Relaxed point defects in MgSc2O4 (Fd-3m)

Each is one defect in a periodic cell, named by the atoms that it adds and removes. Nearby atoms may have rearranged, and its site needn't be the most stable one. Unless it was free, the lattice is the bulk crystal's, which may come from another functional.

One interstitial He atom (HeMg8O32Sc16), relaxed in PBEsol with the lattice free:
57
Lattice="-8.733 0.0058 0.0058 -0.0058 8.733 0.0058 0.0058 -0.0058 -8.733" pbc="T T T"
O -2.267 0.061 -8.666
O -4.296 2.08 -8.669
O -6.643 4.424 -8.66
O -8.661 6.453 -8.663
Mg -7.613 1.037 -7.69
Mg -3.288 5.439 -7.649
O -4.296 0.058 -6.648
O -2.294 2.089 -6.638
Sc -4.379 2.166 -6.561
He -0.013 2.162 -6.565
Sc -6.562 4.352 -6.559
O -8.671 4.45 -6.633
O -6.64 6.453 -6.642
Sc -0.015 6.529 -6.561
Sc -2.201 8.713 -6.559
O -6.463 2.243 -6.485
O -4.461 4.273 -6.475
O -2.122 6.612 -6.475
O -0.092 8.614 -6.485
Mg -5.474 7.625 -5.468
Mg -1.144 3.294 -5.433
O -4.461 2.252 -4.454
O -6.49 4.271 -4.457
O -0.101 6.611 -4.454
O -2.12 8.641 -4.457
Sc -6.562 2.169 -4.376
Sc -4.391 4.355 -4.373
Sc -2.204 6.542 -4.373
Sc -0.018 8.713 -4.376
O -6.643 0.067 -4.303
O -8.671 2.095 -4.277
O -2.293 4.444 -4.284
O -4.306 6.457 -4.293
Mg -3.288 1.079 -3.288
Mg -7.661 5.445 -3.282
O -8.661 0.064 -2.274
O -6.64 2.085 -2.274
O -4.306 4.434 -2.27
O -2.283 6.457 -2.27
Sc -0.015 2.166 -2.198
Sc -2.204 4.355 -2.186
Sc -4.384 6.535 -2.192
Sc -6.565 8.716 -2.199
O -2.122 2.252 -2.116
O -0.101 4.273 -2.116
O -6.485 6.613 -2.114
O -4.462 8.636 -2.114
Mg -5.474 3.259 -1.102
Mg -1.108 7.625 -1.102
O -0.092 2.243 -0.114
O -2.12 4.27 -0.086
O -4.462 6.613 -0.091
O -6.476 8.627 -0.1
Sc -2.201 2.169 -0.014
Sc -0.018 4.352 -0.014
Sc -6.565 6.529 -0.012
Sc -4.378 8.716 -0.012
